Relaxed structures from a DFT study of these cases:
- tetrakis(dimethylamido)hafnium adsorbed on a full inhibitor layer of hexanethiol (bound by HexSH → C6H13S* + ½ H2; 6.1 per nm²) on bare W(110)
- the reaction Hf(NMe2)4 → C8H23HfN4* + H* (by C-H scission; Hf(NMe2)4 = tetrakis(dimethylamido)hafnium) at a full inhibitor layer of hexanethiol (bound by HexSH → C6H13S* + ½ H2; 6.1 per nm²) on bare W(110)
- the reaction [C6H13S]* + Hf(NMe2)4 → NMe2* + [C6H13S]Hf(NMe2)3 (Hf(NMe2)4 = tetrakis(dimethylamido)hafnium) at a full inhibitor layer of hexanethiol (bound by HexSH → C6H13S* + ½ H2; 6.1 per nm²) on bare W(110)
- the reaction Hf(NMe2)4 → Hf(NMe2)3* + NMe2* (Hf(NMe2)4 = tetrakis(dimethylamido)hafnium) at a full inhibitor layer of hexanethiol (bound by HexSH → C6H13S* + ½ H2; 6.1 per nm²) on bare W(110)
- tetrakis(dimethylamido)hafnium adsorbed on a full inhibitor layer of hexanethiol (bound by HexSH → C6H13S* + ½ H2; 6.1 per nm²), less one molecule per cell, on bare W(110)
- the reaction Hf(NMe2)4 → C8H23HfN4* + H* (by C-H scission; Hf(NMe2)4 = tetrakis(dimethylamido)hafnium) at a full inhibitor layer of hexanethiol (bound by HexSH → C6H13S* + ½ H2; 6.1 per nm²), less one molecule per cell, on bare W(110)
- the reaction [C6H13S]* + Hf(NMe2)4 → NMe2* + [C6H13S]Hf(NMe2)3 (Hf(NMe2)4 = tetrakis(dimethylamido)hafnium) at a full inhibitor layer of hexanethiol (bound by HexSH → C6H13S* + ½ H2; 6.1 per nm²), less one molecule per cell, on bare W(110)
- the reaction Hf(NMe2)4 → Hf(NMe2)3* + NMe2* (Hf(NMe2)4 = tetrakis(dimethylamido)hafnium) at a full inhibitor layer of hexanethiol (bound by HexSH → C6H13S* + ½ H2; 6.1 per nm²), less one molecule per cell, on bare W(110)

They can include metastable forms and reference structures, such as a clean host or a free molecule. Learned potentials proposed many of the starting structures, and made any amorphous part.

A slab (C56H128HfN4S8W84), relaxed in r2SCAN+rVV10 with the first 42 atoms held:
281
Lattice="12.9382 0 0 -5.9863 11.47 0 0 0 35" pbc="T T F"
W 3.862 0.273 6
W 11.586 0.819 6
W 6.373 1.365 6
W 1.159 1.912 6
W 8.883 2.458 6
W 3.669 3.004 6
W -1.545 3.55 6
W 6.179 4.096 6
W 0.965 4.643 6
W 8.69 5.189 6
W 3.476 5.735 6
W -1.738 6.281 6
W 5.986 6.827 6
W 0.772 7.374 6
W 8.497 7.92 6
W 3.283 8.466 6
W -1.931 9.012 6
W 5.793 9.558 6
W 0.579 10.104 6
W -4.635 10.651 6
W 3.09 11.197 6
W 0 0 8.235
W 7.724 0.546 8.235
W 2.51 1.092 8.235
W 10.235 1.639 8.235
W 5.021 2.185 8.235
W -0.193 2.731 8.235
W 7.531 3.277 8.235
W 2.317 3.823 8.235
W 10.042 4.37 8.235
W 4.828 4.916 8.235
W -0.386 5.462 8.235
W 7.338 6.008 8.235
W 2.124 6.554 8.235
W -3.09 7.101 8.235
W 4.635 7.647 8.235
W -0.579 8.193 8.235
W 7.145 8.739 8.235
W 1.931 9.285 8.235
W -3.283 9.832 8.235
W 4.441 10.378 8.235
W -0.772 10.924 8.235
W 3.854 0.279 10.46
W 11.591 0.826 10.453
W 6.382 1.367 10.458
W 1.16 1.924 10.496
W 8.887 2.46 10.466
W 3.675 2.993 10.459
W -1.535 3.558 10.496
W 6.177 4.1 10.455
W 0.973 4.656 10.482
W 8.699 5.184 10.461
W 3.479 5.726 10.486
W -1.751 6.281 10.46
W 5.988 6.82 10.464
W 0.763 7.373 10.487
W 8.493 7.928 10.459
W 3.286 8.471 10.483
W -1.927 9.011 10.455
W 5.79 9.549 10.484
W 0.573 10.103 10.464
W -4.635 10.655 10.466
W 3.083 11.189 10.485
W 7.711 0.554 12.618
W 2.499 1.09 12.649
W 5.032 2.195 12.645
W -0.231 2.667 12.615
W 7.534 3.29 12.647
W 4.838 4.917 12.624
W 7.356 6.017 12.645
W 2.157 6.61 12.599
W -3.085 7.114 12.647
W -0.584 8.201 12.622
W 7.158 8.731 12.619
W -3.273 9.839 12.648
W 4.47 10.425 12.619
W -0.774 10.944 12.643
W 0.018 0.01 12.687
W 10.236 1.659 12.687
W 10.045 4.357 12.65
W 2.341 3.817 12.772
W -0.404 5.48 12.772
W 4.661 7.656 12.763
W 1.926 9.313 12.766
S 1.365 5.303 14.415
S 8.483 2.014 14.493
S 3.482 2.386 14.527
S -2.204 5.823 14.534
S 3.693 9.138 14.495
S 0.048 9.634 14.545
S -4.842 10.087 14.495
S 5.817 6.132 14.551
H 6.572 1.228 15.724
H 8.292 8.034 15.733
H 3.426 0.334 15.798
H 10.27 0.305 15.769
H 6.074 4.065 15.775
H 8.938 4.812 15.798
H -1.896 8.871 15.759
H 5.762 10.88 15.764
H 7.935 0.111 15.918
C 7.642 1.163 15.947
H 6.674 8.729 15.94
H 1.911 1.249 15.977
C 3.002 1.323 15.998
H 10.452 3.897 15.977
H 4.449 4.738 16.005
C 10.009 4.896 16.003
C 5.516 4.978 16.003
H -0.535 7.754 15.979
C -0.827 8.808 15.987
C 7.743 8.954 15.958
C 4.041 9.705 16.247
C 1.389 5.344 16.261
C 4.822 10.992 16.313
H 3.156 6.551 16.435
H 1.667 7.464 16.441
H 1.849 4.399 16.56
H 0.338 5.332 16.559
H 4.57 8.866 16.708
H 3.055 9.785 16.713
C 2.128 6.543 16.816
H -0.132 1.142 17.108
H 11.317 2.038 17.101
C 8.025 1.836 17.248
H 4.612 2.036 17.229
H 7.692 2.881 17.233
H 7.035 5.862 17.236
H -3.056 6.645 17.245
H -3.68 9.793 17.224
H -0.766 10.553 17.236
C 3.52 1.944 17.279
H 9.117 1.872 17.331
C -2.624 5.637 17.289
C 5.957 5.66 17.282
H 5.474 6.643 17.347
C -0.437 9.507 17.273
H 0.659 9.544 17.34
C -4.762 9.613 17.251
H -5.226 10.602 17.327
H 3.142 2.97 17.366
H -1.541 5.785 17.375
C 11.886 1.303 17.685
C 5.114 11.468 17.733
H 10.165 0.14 18.289
H 1.012 3.017 18.314
H -0.494 3.923 18.286
C 2.128 6.534 18.344
H 5.68 10.706 18.284
H 7.714 0.059 18.427
H 6.355 1.161 18.44
H 3.593 0.174 18.512
H 2.036 0.97 18.503
C 7.452 1.125 18.471
C 3.116 1.162 18.525
H 6.137 3.894 18.516
H 10.153 3.868 18.515
H 4.552 4.629 18.544
C 5.623 4.863 18.539
H 8.719 4.869 18.527
C 9.816 4.911 18.537
H -0.683 7.771 18.518
H 8.337 7.829 18.46
H 6.745 8.555 18.467
H -2.081 8.818 18.494
C -0.984 8.825 18.522
C 7.816 8.795 18.488
H 3.882 7.757 18.566
H 2.382 8.657 18.568
H 2.595 5.608 18.707
H 1.093 6.509 18.713
C 0.085 3.199 18.864
C 2.85 7.736 18.937
C -0.697 1.905 19.035
H -0.113 1.186 19.623
H 11.325 2.092 19.61
H 9.042 1.601 19.836
C 7.95 1.709 19.786
C 3.474 1.888 19.816
H 4.555 2.076 19.842
H 7.759 2.789 19.808
H 2.999 2.879 19.818
H 0.346 3.663 19.815
C -2.644 5.574 19.824
H -1.546 5.611 19.823
C 5.98 5.604 19.821
H 7.057 5.82 19.836
H -2.975 6.62 19.836
H 5.485 6.584 19.821
C -4.794 9.52 19.787
C -0.504 9.481 19.81
H 0.593 9.512 19.808
H -3.735 9.808 19.79
H -5.356 10.463 19.824
H -0.828 10.529 19.834
C 2.868 7.763 20.456
H 4.632 9.009 20.654
H 3.12 9.908 20.661
H 3.341 6.848 20.831
H 1.839 7.744 20.832
H 1.472 11.44 20.948
H 3.485 0.12 21.036
H 1.966 0.983 21.048
C 7.325 1.055 21.01
H 6.241 1.218 20.993
H -0.643 7.724 21.037
H 8.411 7.77 21.006
H 6.784 8.4 21.015
C 7.836 8.703 21.034
C 3.596 8.984 21.003
C 3.054 1.128 21.067
H 10.188 3.844 21.1
H 6.077 3.864 21.085
H 4.515 4.647 21.068
C 5.593 4.849 21.086
H 8.724 4.801 21.071
C 9.818 4.877 21.092
H -2.077 8.721 21.064
C -0.981 8.767 21.067
H 2.061 4.732 21.44
H 0.575 5.687 21.512
H 0.525 3.951 21.857
C 1.119 4.859 22
H 3.609 8.997 22.095
C 7.91 1.563 22.319
C -4.81 9.452 22.327
H 8.98 1.346 22.371
C 3.462 1.817 22.362
H 4.548 1.939 22.417
H 11.88 1.898 22.353
H 7.791 2.647 22.412
H 3.019 2.814 22.446
C -2.68 5.591 22.365
H -1.59 5.61 22.448
C 5.953 5.599 22.362
H 7.03 5.78 22.423
H -3.029 6.628 22.375
H 5.458 6.574 22.394
C -0.496 9.425 22.352
H 0.597 9.46 22.386
H -3.755 9.733 22.394
H -5.395 10.374 22.384
H -0.857 10.455 22.43
H 0.567 1.728 23.04
H 7.433 1.098 23.185
H 3.147 1.246 23.238
H 3.095 6.269 23.214
H 1.583 7.194 23.219
H 7.887 8.848 23.205
H -0.839 8.881 23.236
C -0.503 1.708 23.286
H 5.654 5.042 23.253
H 9.866 5.099 23.257
N 1.335 5.098 23.403
H 12.198 0.683 23.607
C 2.084 6.313 23.649
H 10.061 2.836 23.874
N -0.815 2.677 24.318
C 10.736 2.626 24.716
H 2.191 6.489 24.724
Hf 0.694 3.891 24.927
H 4.269 2.709 25.044
H -1.132 6.04 24.964
H 10.463 1.634 25.106
H 3.629 4.326 25.363
H 2.813 0.745 25.452
H 10.538 3.361 25.5
N 2.237 2.775 25.647
C 3.591 3.284 25.695
H 1.144 1.017 25.99
C -0.886 6.127 26.029
C 2.167 1.392 26.067
H -0.486 7.14 26.191
N 0.059 5.1 26.425
H -1.83 6.052 26.588
H 4.004 3.244 26.714
H 2.493 1.269 27.111
C 0.419 5.197 27.821
H 1.134 4.416 28.082
H 0.877 6.171 28.054
H -0.458 5.089 28.475

A slab (C56H128HfN4S8W84), relaxed in r2SCAN+rVV10 with the first 42 atoms held:
281
Lattice="12.9382 0 0 -5.9863 11.47 0 0 0 35" pbc="T T F"
W 3.862 0.273 6
W 11.586 0.819 6
W 6.373 1.365 6
W 1.159 1.912 6
W 8.883 2.458 6
W 3.669 3.004 6
W -1.545 3.55 6
W 6.179 4.096 6
W 0.965 4.643 6
W 8.69 5.189 6
W 3.476 5.735 6
W -1.738 6.281 6
W 5.986 6.827 6
W 0.772 7.374 6
W 8.497 7.92 6
W 3.283 8.466 6
W -1.931 9.012 6
W 5.793 9.558 6
W 0.579 10.104 6
W -4.635 10.651 6
W 3.09 11.197 6
W 0 0 8.235
W 7.724 0.546 8.235
W 2.51 1.092 8.235
W 10.235 1.639 8.235
W 5.021 2.185 8.235
W -0.193 2.731 8.235
W 7.531 3.277 8.235
W 2.317 3.823 8.235
W 10.042 4.37 8.235
W 4.828 4.916 8.235
W -0.386 5.462 8.235
W 7.338 6.008 8.235
W 2.124 6.554 8.235
W -3.09 7.101 8.235
W 4.635 7.647 8.235
W -0.579 8.193 8.235
W 7.145 8.739 8.235
W 1.931 9.285 8.235
W -3.283 9.832 8.235
W 4.441 10.378 8.235
W -0.772 10.924 8.235
W 3.854 0.278 10.46
W 11.591 0.826 10.453
W 6.382 1.367 10.459
W 1.161 1.924 10.496
W 8.887 2.46 10.465
W 3.675 2.993 10.459
W -1.535 3.558 10.496
W 6.176 4.1 10.454
W 0.973 4.656 10.483
W 8.699 5.184 10.461
W 3.479 5.725 10.487
W -1.751 6.281 10.459
W 5.987 6.82 10.463
W 0.762 7.372 10.487
W 8.494 7.928 10.459
W 3.287 8.472 10.485
W -1.927 9.01 10.455
W 5.79 9.549 10.484
W 0.573 10.102 10.463
W -4.635 10.655 10.466
W 3.082 11.19 10.484
W 7.711 0.555 12.617
W 2.498 1.088 12.649
W 5.032 2.195 12.645
W -0.232 2.666 12.614
W 7.532 3.29 12.646
W 10.044 4.356 12.65
W 4.837 4.916 12.623
W 7.356 6.016 12.643
W 2.158 6.61 12.597
W -3.086 7.114 12.647
W -0.584 8.201 12.621
W 7.158 8.731 12.619
W -3.272 9.838 12.648
W 4.47 10.426 12.615
W -0.775 10.944 12.643
W 0.018 0.01 12.687
W 10.236 1.658 12.687
W 2.341 3.816 12.773
W -0.405 5.479 12.774
W 4.662 7.654 12.764
W 1.924 9.314 12.765
S 1.365 5.303 14.413
S 8.489 2.022 14.491
S 3.482 2.388 14.527
S -2.204 5.824 14.533
S 5.818 6.134 14.55
S 3.694 9.142 14.492
S 0.048 9.636 14.546
S -4.839 10.092 14.495
H 6.577 1.228 15.715
H 8.286 8.032 15.724
H 3.409 0.333 15.794
H 10.271 0.303 15.769
H 6.064 4.063 15.768
H 8.943 4.809 15.798
H -1.896 8.864 15.755
H 5.763 10.877 15.766
H 7.942 0.113 15.91
C 7.647 1.165 15.94
H 6.67 8.73 15.931
H 1.9 1.257 15.969
C 2.991 1.324 15.994
H 10.46 3.898 15.976
H 4.441 4.742 15.996
C 10.015 4.896 16.002
C 5.509 4.978 15.996
H -0.532 7.752 15.974
C -0.827 8.805 15.984
C 7.739 8.952 15.952
C 4.04 9.703 16.246
C 1.387 5.339 16.259
C 4.822 10.991 16.314
H 3.152 6.55 16.433
H 1.661 7.46 16.443
H 1.848 4.395 16.557
H 0.336 5.326 16.556
H 4.568 8.862 16.705
H 3.053 9.782 16.71
C 2.125 6.54 16.815
H -0.13 1.14 17.119
H 11.318 2.035 17.102
C 8.025 1.836 17.244
H 4.6 2.028 17.232
H 7.69 2.881 17.229
H 7.027 5.854 17.236
H -3.052 6.645 17.244
C -4.766 9.603 17.249
H -3.683 9.778 17.226
H -0.776 10.546 17.238
C 3.507 1.938 17.279
H 9.116 1.874 17.331
C -2.622 5.636 17.289
C 5.949 5.653 17.28
H 5.466 6.636 17.35
C -0.44 9.502 17.272
H 0.654 9.544 17.339
H -5.226 10.593 17.33
H 3.131 2.965 17.37
H -1.539 5.782 17.38
C 11.884 1.3 17.69
C 5.111 11.465 17.734
H 10.161 0.137 18.288
H 1.006 3.021 18.347
H -0.503 3.92 18.294
C 2.127 6.527 18.344
H 5.675 10.703 18.286
H 7.714 0.058 18.42
H 6.351 1.155 18.427
H 3.572 0.161 18.501
H 2.018 0.963 18.496
C 7.448 1.122 18.463
C 3.099 1.151 18.52
H 6.129 3.88 18.504
H 10.144 3.865 18.509
H 4.542 4.611 18.529
C 5.612 4.848 18.531
H 8.714 4.872 18.52
C 9.811 4.909 18.534
H -0.676 7.761 18.513
H 8.323 7.811 18.45
H 6.734 8.544 18.458
H -2.082 8.799 18.49
C -0.985 8.813 18.518
C 7.807 8.78 18.482
H 3.876 7.759 18.569
H 2.372 8.652 18.572
H 2.599 5.604 18.704
H 1.093 6.496 18.714
C 0.07 3.199 18.882
C 2.844 7.732 18.94
C -0.711 1.902 19.043
H -0.13 1.184 19.635
H 11.307 2.086 19.611
H 9.029 1.603 19.838
C 7.937 1.707 19.782
C 3.459 1.869 19.815
H 4.54 2.055 19.841
H 7.741 2.786 19.804
H 2.986 2.86 19.825
H 0.313 3.664 19.837
C -2.65 5.566 19.824
H -1.552 5.597 19.828
C 5.961 5.583 19.819
H 7.037 5.799 19.841
H -2.976 6.613 19.84
H 5.465 6.562 19.82
C -4.801 9.497 19.785
C -0.51 9.471 19.807
H 0.587 9.507 19.808
H -3.741 9.782 19.788
H -5.359 10.442 19.826
H -0.838 10.518 19.83
C 2.86 7.755 20.459
H 4.619 9.009 20.662
H 3.102 9.901 20.671
H 3.338 6.842 20.831
H 1.831 7.729 20.834
H 1.461 11.434 20.937
H 3.466 0.09 21.021
H 1.952 0.962 21.047
C 7.306 1.047 21
H 6.221 1.203 20.974
H 4.488 4.61 21.042
H -0.64 7.716 21.04
H 8.399 7.742 20.999
H 6.773 8.377 21.011
C 7.827 8.677 21.03
C 3.582 8.978 21.009
C 3.04 1.1 21.062
H 6.056 3.839 21.077
H 10.158 3.827 21.086
C 5.565 4.82 21.075
H 8.708 4.805 21.067
C 9.803 4.865 21.087
H -2.082 8.702 21.056
C -0.987 8.757 21.064
H 2.127 4.783 21.495
H 0.567 5.615 21.516
H 0.648 3.884 21.877
C 1.162 4.838 22.027
H 3.593 8.987 22.102
C 7.875 1.558 22.314
H 11.903 1.855 22.341
C -4.815 9.424 22.323
C -0.514 9.427 22.347
H 8.946 1.347 22.376
C 3.459 1.776 22.36
H 4.547 1.887 22.413
H 7.749 2.641 22.409
C -2.683 5.561 22.365
C 5.902 5.567 22.358
H 6.977 5.754 22.437
H 5.4 6.539 22.388
H -3.011 6.605 22.383
H 0.579 9.467 22.387
H -3.759 9.702 22.388
H -5.399 10.347 22.382
H -0.879 10.456 22.414
H 3.027 2.777 22.453
H -1.593 5.557 22.452
H 0.582 1.696 23.049
H 7.394 1.088 23.175
H 3.142 1.201 23.233
H 5.593 5.004 23.243
H 1.427 7.213 23.225
H 7.882 8.82 23.201
H -0.86 8.889 23.233
C -0.49 1.676 23.283
H 9.851 5.07 23.253
H 2.998 6.396 23.268
N 1.322 5.107 23.433
H 12.211 0.651 23.609
C 1.977 6.374 23.679
H 10.063 2.797 23.835
N -0.818 2.651 24.302
C 10.729 2.595 24.686
H 2.046 6.569 24.754
Hf 0.675 3.877 24.936
H 4.252 2.621 25.021
H -1.237 5.929 24.993
H 10.456 1.603 25.079
H 3.653 4.27 25.245
H 2.751 0.721 25.541
H 10.517 3.333 25.463
N 2.232 2.774 25.644
C 3.599 3.252 25.642
H 1.106 1.064 26.108
C 2.14 1.417 26.139
C -0.989 6.027 26.058
H -0.648 7.061 26.218
N 0.02 5.058 26.445
H -1.924 5.895 26.624
H 4.026 3.265 26.656
H 2.49 1.339 27.178
C 0.394 5.179 27.834
H 1.163 4.446 28.083
H 0.789 6.181 28.063
H -0.464 5.013 28.502
